Tetragonal LaPtAuSi2 from first principles

The starting structure is a guess, made by putting other elements into another crystal's structure, and relaxing or resizing it with learned potentials.

How was it computed?
Structure relaxed by r2SCAN in our DFT code. Relaxed separately: PBEsol (our DFT code) and the machine-learned potential PET-OMat-S.

Computing times, on virtual CPUs of a shared AMD EPYC server
Method | k-points | One run
r2SCAN (our DFT code) | 8×8×3 | 53 s on 1 CPU
r2SCAN (VASP) | 8×8×3 | not given
PBEsol (our DFT code) | 8×8×3 | 31 s on 1 CPU
r2SCAN+SOC (our DFT code) | 8×8×3 | 1.9 min on 2 CPUs
SCAN+rVV10 (VASP) | 8×8×3 | not given
HSE06 (our DFT code) | 8×8×3 | 78 s on 6 CPUs
HISS+SOC (our DFT code) | 8×8×3 | 11 min on 16 CPUs
PET-OMat-S | n/a | under 1 s on 1 CPU
One run is the wall time to compute the 10-atom cell from scratch, at fixed geometry with those k-points, plus any analysis of its bands, orbitals and charges, which differs between methods.

The density of states is a broadened average over interpolated bands, and can be 20% or more from the value at the Fermi level itself.

Where are the atoms?
The crystal is tetragonal (P4/nmm). Its primitive cell in POSCAR format:
LaPtAuSi2
1.0
4.3459 0 0
0 4.3459 0
0 0 10.0169
Si La Pt Au
4 2 2 2
Direct
0 0 0.5
0.5 0.5 0.5
0.5 0 0.8562
0 0.5 0.1438
0.5 0 0.256
0 0.5 0.744
0.5 0 0.6135
0 0.5 0.3865
0 0 0
0.5 0.5 0

What does the calculation predict?
Property | r2SCAN | PBEsol | PET-OMat-S
Formation energy (eV/atom) | −1.003 | −1.006 | −0.955
Volume per atom (Å³) | 18.92 | 18.48 | 19.11
Bulk modulus (GPa) | n/a | 143 | 124
Density of states at E_F (states/eV per atom) | 0.30 | 0.31 | n/a
Shear modulus (GPa) | n/a | 65 | 55
Debye temperature from elasticity (K) | n/a | 312 | 290
Highest phonon at Γ (cm⁻¹) | n/a | 357 | 344

It has no band gap in r2SCAN. It has none in HSE06 or HISS+SOC either.

What is known of its stability?
At 0 K, PBEsol finds no imaginary vibration at the zone centre.